Relaxed point defects in Ni9Al6Si10 (Imm2)

Each is one defect in a periodic cell, named by the atoms that it adds and removes. Nearby atoms may have rearranged, and its site needn't be the most stable one. Unless it was free, the lattice is the bulk crystal's, which may come from another functional.

One Ni vacancy (Al24Ni35Si40), relaxed in r2SCAN:
99
Lattice="-7.7437 7.7231 0 15.4873 0 0 0 0 -10.9378" pbc="T T T"
Ni 7.744 0 -10.909
Al 1.915 0 -9.586
Al 13.572 0 -9.586
Si 0 1.929 -9.582
Al -1.951 3.867 -9.578
Al 1.951 3.867 -9.578
Al 5.793 3.856 -9.578
Al 9.695 3.856 -9.578
Si 7.744 5.794 -9.582
Al 5.728 0 -9.507
Al 9.759 0 -9.507
Si 3.871 1.927 -9.548
Si 11.616 1.927 -9.548
Si 7.744 1.985 -9.541
Si 0 5.738 -9.541
Si -3.873 5.797 -9.548
Si 3.873 5.797 -9.548
Ni 3.83 0 -8.225
Ni 11.657 0 -8.225
Ni 0 3.845 -8.172
Ni -3.872 3.862 -8.168
Ni 3.872 3.862 -8.168
Ni 7.744 3.878 -8.172
Ni 0 0 -8.122
Ni 7.744 0 -8.129
Al 3.874 1.854 -6.882
Al 11.613 1.854 -6.882
Si -1.891 3.865 -6.876
Si 1.891 3.865 -6.876
Si 5.852 3.858 -6.876
Si 9.635 3.858 -6.876
Al -3.87 5.869 -6.882
Al 3.87 5.869 -6.882
Si 1.954 0 -6.83
Si 5.774 0 -6.838
Si 9.713 0 -6.838
Si 13.534 0 -6.83
Si 0 1.941 -6.827
Si 7.744 1.952 -6.847
Si 0 5.771 -6.847
Si 7.744 5.783 -6.827
Ni 5.859 1.941 -5.503
Ni 9.629 1.941 -5.503
Ni -1.898 1.952 -5.503
Ni 1.898 1.952 -5.503
Ni -1.885 5.782 -5.503
Ni 1.885 5.782 -5.503
Ni 5.845 5.771 -5.503
Ni 9.642 5.771 -5.503
Ni -3.872 3.862 -5.445
Ni 3.872 3.862 -5.445
Al 1.931 0 -4.118
Al 5.814 0 -4.106
Al 9.674 0 -4.106
Al 13.556 0 -4.118
Si 0 1.936 -4.083
Si 3.873 1.877 -4.074
Si 7.744 1.945 -4.068
Si 11.614 1.877 -4.074
Si -3.87 5.846 -4.074
Si 0 5.778 -4.068
Si 3.87 5.846 -4.074
Si 7.744 5.788 -4.083
Al -1.857 3.863 -4.041
Al 1.857 3.863 -4.041
Al 5.886 3.86 -4.041
Al 9.601 3.86 -4.041
Ni 0 0 -2.751
Ni 3.858 0 -2.684
Ni 7.744 0 -2.712
Ni 11.629 0 -2.684
Ni 0 3.829 -2.704
Ni -3.872 3.862 -2.677
Ni 3.872 3.862 -2.677
Ni 7.744 3.894 -2.704
Si 1.921 0 -1.369
Si 5.768 0 -1.41
Si 9.719 0 -1.41
Si 13.566 0 -1.369
Al 0 1.91 -1.351
Si 3.881 1.924 -1.372
Si 11.607 1.924 -1.372
Al 7.744 2.004 -1.412
Si -1.919 3.864 -1.361
Si 1.919 3.864 -1.361
Si 5.825 3.859 -1.361
Si 9.662 3.859 -1.361
Al 0 5.719 -1.412
Si -3.863 5.799 -1.372
Si 3.863 5.799 -1.372
Al 7.744 5.813 -1.351
Ni 2 1.937 -0.037
Ni 5.769 1.91 -0.032
Ni 9.718 1.91 -0.032
Ni 13.487 1.937 -0.037
Ni -5.743 5.786 -0.037
Ni -1.974 5.813 -0.032
Ni 1.974 5.813 -0.032
Ni 5.743 5.786 -0.037
